Relaxed surfaces of NiTeO3 (Pnma)

Miller indices refer to the conventional cell with roughly a = 6.0 Å, b = 7.5 Å, c = 5.2 Å. A slab's termination, or an adsorbate's site, needn't be the most stable one. Unless it was free, the lattice is the bulk crystal's, which may come from another functional.

A (001) slab (8 Ni, 24 O and 8 Te atoms), relaxed in r2SCAN:
40
Lattice="5.9686 0 0 0 7.4717 0 0 0 25.6345" pbc="T T F"
O 0.493 1.868 8.179
O 4.4 4.17 8.175
O 4.401 7.035 8.175
Te 2.369 1.867 8.488
Te 3.281 5.603 8.63
Ni 0.044 3.744 9.105
Ni 0.044 7.462 9.105
O 2.073 0.418 9.67
O 2.073 3.317 9.67
O 0.449 5.603 9.783
O 3.42 5.603 10.563
O 4.989 0.492 10.798
O 4.99 3.245 10.799
Ni 3.121 0 11.423
Ni 3.122 3.735 11.424
Te 0.198 1.867 11.49
Te 0.05 5.602 11.65
O 2.8 1.867 12.284
O 1.224 4.19 12.253
O 1.222 7.017 12.253
O 5.784 1.868 13.35
O 4.206 4.191 13.382
O 4.208 7.018 13.381
Te 3.034 5.605 13.984
Te 3.183 1.869 14.145
Ni 0.138 0.001 14.211
Ni 0.137 3.736 14.211
O 2.006 0.491 14.836
O 2.004 3.243 14.837
O 0.436 5.604 15.072
O 3.433 5.604 15.851
O 5.057 0.419 15.965
O 5.057 3.318 15.965
Ni 3.028 3.746 16.529
Ni 3.028 7.463 16.529
Te 0.297 5.605 17.004
Te 5.353 1.868 17.146
O 3.477 1.868 17.455
O 1.417 4.173 17.46
O 1.416 7.037 17.46

A (100) slab (8 Ni, 24 O and 8 Te atoms), relaxed in r2SCAN:
40
Lattice="5.2011 0 0 0 7.4717 0 0 0 25.3726" pbc="T T F"
O 0.892 4.153 7.259
O 0.891 7.055 7.259
O 3.444 5.604 7.751
Te 5.135 1.868 8.007
Te 0.119 5.604 8.247
Ni 2.559 3.836 8.327
Ni 2.559 7.372 8.327
O 1.789 1.868 8.45
O 4.406 0.515 9.208
O 4.406 3.221 9.208
O 1.846 4.199 10.184
O 1.846 7.009 10.184
O 4.353 5.604 10.909
Te 2.67 1.868 11.094
Ni 5.179 3.737 11.152
Ni 5.179 7.47 11.152
Te 2.505 5.604 11.37
O 0.786 1.868 11.464
O 3.325 0.468 12.282
O 3.325 3.268 12.282
O 0.724 4.203 13.09
O 0.724 7.004 13.09
O 3.386 5.604 13.908
Te 5.106 1.868 14.002
Ni 2.579 0.001 14.221
Ni 2.579 3.734 14.221
Te 0.07 5.604 14.279
O 1.753 1.868 14.463
O 4.446 0.463 15.189
O 4.446 3.273 15.189
O 1.805 4.251 16.165
O 1.805 6.957 16.165
O 4.389 5.604 16.922
Ni 5.159 0.1 17.046
Ni 5.159 3.636 17.046
Te 2.72 1.868 17.126
Te 2.534 5.603 17.366
O 0.843 1.868 17.622
O 3.492 0.418 18.114
O 3.492 3.319 18.114

A (110) slab (12 Ni, 36 O and 12 Te atoms), relaxed in r2SCAN:
60
Lattice="5.2011 0 0 0 9.563 0 0 0 28.3985" pbc="T T F"
Te 5.155 7.171 7.187
O 4.895 9.031 7.298
O 1.795 7.162 7.507
O 0.786 4.683 7.839
Ni 2.482 5.607 8.503
Ni 5.122 0.809 8.629
O 4.392 6.7 8.905
O 3.388 3.915 9.113
O 3.311 1.081 9.471
O 0.722 2.374 9.478
Te 0.047 4.2 9.503
Te 2.694 8.806 9.485
O 0.849 9.11 9.881
O 1.838 6.476 10.214
Ni 2.565 2.666 10.562
Ni 5.199 7.449 10.745
O 3.368 8.469 11.261
O 4.367 5.807 11.64
Te 5.1 1.174 11.824
O 4.436 2.979 11.843
O 1.858 4.211 11.859
Te 2.507 6.029 12.003
O 1.779 1.413 12.08
O 0.741 8.271 12.518
Ni 5.19 4.523 13.003
Ni 2.582 9.311 13.026
O 4.449 0.783 13.611
O 3.4 7.671 13.984
Te 2.67 3.006 14.087
O 3.309 4.851 14.135
O 0.709 6.075 14.264
Te 0.07 7.92 14.312
O 0.799 3.255 14.415
O 1.849 0.581 14.788
Ni 5.183 1.616 15.373
Ni 2.589 6.403 15.396
O 3.341 2.656 15.881
O 4.38 9.514 16.319
Te 5.107 4.897 16.396
O 4.458 6.715 16.54
Te 2.499 0.189 16.576
O 1.836 7.947 16.556
O 1.766 5.119 16.759
O 0.767 2.457 17.138
Ni 2.598 3.478 17.654
Ni 5.166 8.26 17.837
O 4.439 4.45 18.185
O 3.45 1.816 18.519
O 0.71 0.282 18.928
Te 0.093 2.12 18.914
Te 2.647 6.726 18.897
O 3.322 8.552 18.919
O 0.787 7.011 19.287
O 1.792 4.226 19.495
Ni 2.521 0.553 19.769
Ni 5.082 5.319 19.896
O 3.387 6.245 20.56
O 4.394 3.763 20.892
O 2.292 1.894 21.102
Te 2.553 3.754 21.213
